Relaxed crystal structures

Sc3Ti5C8 (R-3m), relaxed in r2SCAN:
{"group": "R-3m", "cell": {"a": 6.278, "c": 15.472}, "sites": [["Sc", "9d", 0.5, 0, 0.5], ["Ti", "3a", 0, 0, 0], ["Ti", "3b", 0, 0, 0.5], ["Ti", "9e", 0.5, 0, 0], ["C", "6c", 0, 0, 0.2569], ["C", "18h", 0.1627, 0.8373, 0.5873]]}

ScTiH6 (R-3m), relaxed in r2SCAN:
{"group": "R-3m", "cell": {"a": 3.281, "c": 15.932}, "sites": [["Ti", "3a", 0, 0, 0], ["Sc", "3b", 0, 0, 0.5], ["H", "6c", 0, 0, 0.1212], ["H", "6c", 0, 0, 0.3711], ["H", "6c", 0, 0, 0.2481]]}

ScMgTiB6 (P6mm), relaxed in r2SCAN:
{"group": "P6mm", "cell": {"a": 3.075, "c": 10.297}, "sites": [["Ti", "1a", 0, 0, 0], ["Sc", "1a", 0, 0, 0.3307], ["Mg", "1a", 0, 0, 0.6684], ["B", "2b", "1/3", "2/3", 0.1554], ["B", "2b", "1/3", "2/3", 0.4984], ["B", "2b", "1/3", "2/3", 0.8465]]}

LiScTiB6 (P6mm), relaxed in r2SCAN:
{"group": "P6mm", "cell": {"a": 3.063, "c": 10.237}, "sites": [["Ti", "1a", 0, 0, 0], ["Sc", "1a", 0, 0, 0.3375], ["Li", "1a", 0, 0, 0.6737], ["B", "2b", "1/3", "2/3", 0.1586], ["B", "2b", "1/3", "2/3", 0.5032], ["B", "2b", "1/3", "2/3", 0.8511]]}

ScMgTiB6 (P6/mmm), relaxed in r2SCAN:
{"group": "P6/mmm", "cell": {"a": 3.076, "c": 20.538}, "sites": [["Mg", "2e", 0, 0, 0.0865], ["Sc", "2e", 0, 0, 0.2562], ["Ti", "2e", 0, 0, 0.4227], ["B", "2c", "1/3", "2/3", 0], ["B", "4h", "1/3", "2/3", 0.1722], ["B", "4h", "1/3", "2/3", 0.3442], ["B", "2d", "1/3", "2/3", 0.5]]}

Li2ScTiB6 (P-6m2), relaxed in r2SCAN:
{"group": "P-6m2", "cell": {"a": 3.071, "c": 24.824}, "sites": [["Li", "2h", "1/3", "2/3", 0.0553], ["Li", "2g", 0, 0, 0.1716], ["Sc", "2g", 0, 0, 0.2982], ["Ti", "2g", 0, 0, 0.4358], ["B", "1a", 0, 0, 0], ["B", "1e", "2/3", "1/3", 0], ["B", "2h", "1/3", "2/3", 0.2286], ["B", "2i", "2/3", "1/3", 0.2286], ["B", "2h", "1/3", "2/3", 0.3709], ["B", "2i", "2/3", "1/3", 0.3709], ["B", "1d", "1/3", "2/3", 0.5], ["B", "1f", "2/3", "1/3", 0.5]]}

LiSc2MgTi2B12 (P6mm), relaxed in r2SCAN:
{"group": "P6mm", "cell": {"a": 3.068, "c": 20.429}, "sites": [["Li", "1a", 0, 0, 0.0875], ["Mg", "1a", 0, 0, 0.9166], ["Sc", "1a", 0, 0, 0.2538], ["Sc", "1a", 0, 0, 0.7455], ["Ti", "1a", 0, 0, 0.4222], ["Ti", "1a", 0, 0, 0.578], ["B", "2b", "1/3", "2/3", 0.0019], ["B", "2b", "1/3", "2/3", 0.1712], ["B", "2b", "1/3", "2/3", 0.3432], ["B", "2b", "1/3", "2/3", 0.5001], ["B", "2b", "1/3", "2/3", 0.6569], ["B", "2b", "1/3", "2/3", 0.8298]]}

Sc2Mg3Ti2B12N (R3m), relaxed in r2SCAN:
{"group": "R3m", "cell": {"a": 3.07, "c": 69.819}, "sites": [["Sc", "3a", 0, 0, 0], ["Sc", "3a", 0, 0, 0.2965], ["Mg", "3a", 0, 0, 0.0513], ["Mg", "3a", 0, 0, 0.1018], ["Mg", "3a", 0, 0, 0.1521], ["Ti", "3a", 0, 0, 0.2013], ["Ti", "3a", 0, 0, 0.2469], ["N", "3a", 0, 0, 0.6481], ["B", "3a", 0, 0, 0.359], ["B", "3a", 0, 0, 0.6926], ["B", "3a", 0, 0, 0.4099], ["B", "3a", 0, 0, 0.7432], ["B", "3a", 0, 0, 0.4605], ["B", "3a", 0, 0, 0.7938], ["B", "3a", 0, 0, 0.5117], ["B", "3a", 0, 0, 0.845], ["B", "3a", 0, 0, 0.5574], ["B", "3a", 0, 0, 0.8908], ["B", "3a", 0, 0, 0.603], ["B", "3a", 0, 0, 0.9368]]}

Li2Sc2MgTi2B12 (R3m), relaxed in r2SCAN:
{"group": "R3m", "cell": {"a": 3.071, "c": 68.821}, "sites": [["Li", "3a", 0, 0, 0], ["Li", "3a", 0, 0, 0.2888], ["Mg", "3a", 0, 0, 0.0463], ["Sc", "3a", 0, 0, 0.0972], ["Sc", "3a", 0, 0, 0.2429], ["Ti", "3a", 0, 0, 0.1469], ["Ti", "3a", 0, 0, 0.1932], ["B", "3a", 0, 0, 0.354], ["B", "3a", 0, 0, 0.6873], ["B", "3a", 0, 0, 0.4054], ["B", "3a", 0, 0, 0.7388], ["B", "3a", 0, 0, 0.4568], ["B", "3a", 0, 0, 0.7902], ["B", "3a", 0, 0, 0.5034], ["B", "3a", 0, 0, 0.8367], ["B", "3a", 0, 0, 0.55], ["B", "3a", 0, 0, 0.8833], ["B", "3a", 0, 0, 0.6013], ["B", "3a", 0, 0, 0.9346]]}

Li2ScTiB6 (P3m1), relaxed in r2SCAN:
{"group": "P3m1", "cell": {"a": 3.072, "c": 25.075}, "sites": [["Li", "1b", "1/3", "2/3", 0], ["Sc", "1b", "1/3", "2/3", 0.1259], ["Li", "1b", "1/3", "2/3", 0.2523], ["B", "1a", 0, 0, 0.0563], ["B", "1c", "2/3", "1/3", 0.0563], ["B", "1a", 0, 0, 0.1953], ["B", "1c", "2/3", "1/3", 0.1953], ["Li", "1a", 0, 0, 0.3715], ["Sc", "1a", 0, 0, 0.4974], ["Ti", "1a", 0, 0, 0.6336], ["Ti", "1a", 0, 0, 0.7611], ["Li", "1a", 0, 0, 0.8814], ["B", "1b", "1/3", "2/3", 0.4285], ["B", "1c", "2/3", "1/3", 0.4286], ["B", "1b", "1/3", "2/3", 0.5694], ["B", "1c", "2/3", "1/3", 0.5694], ["B", "1b", "1/3", "2/3", 0.6971], ["B", "1c", "2/3", "1/3", 0.6971], ["B", "1b", "1/3", "2/3", 0.8236], ["B", "1c", "2/3", "1/3", 0.8236]]}

Li2ScTiB6 (P2/m), relaxed in r2SCAN:
{"group": "P2/m", "cell": {"a": 5.307, "b": 3.093, "c": 24.17, "beta": 90.12}, "sites": [["Li", "1a", 0, 0, 0], ["Li", "1d", 0.5, 0, 0], ["Li", "2n", 0.8126, 0.5, 0.091], ["Li", "2m", 0.0288, 0, 0.1642], ["Li", "2n", 0.4605, 0.5, 0.1618], ["Sc", "2m", -0.0036, 0, 0.2931], ["Sc", "2n", 0.4995, 0.5, 0.293], ["Ti", "2m", -0.0007, 0, 0.4343], ["Ti", "2n", 0.4993, 0.5, 0.4343], ["B", "4o", 0.2436, 0.25, 0.0716], ["B", "2m", 0.3312, 0, 0.2242], ["B", "2m", 0.6639, 0, 0.219], ["B", "2n", 0.1635, 0.5, 0.2241], ["B", "2n", 0.8302, 0.5, 0.2188], ["B", "2m", 0.3318, 0, 0.3676], ["B", "2m", 0.6652, 0, 0.3675], ["B", "2n", 0.1655, 0.5, 0.3676], ["B", "2n", 0.8321, 0.5, 0.3676], ["B", "2m", 0.3332, 0, 0.5], ["B", "2n", 0.1668, 0.5, 0.5]]}
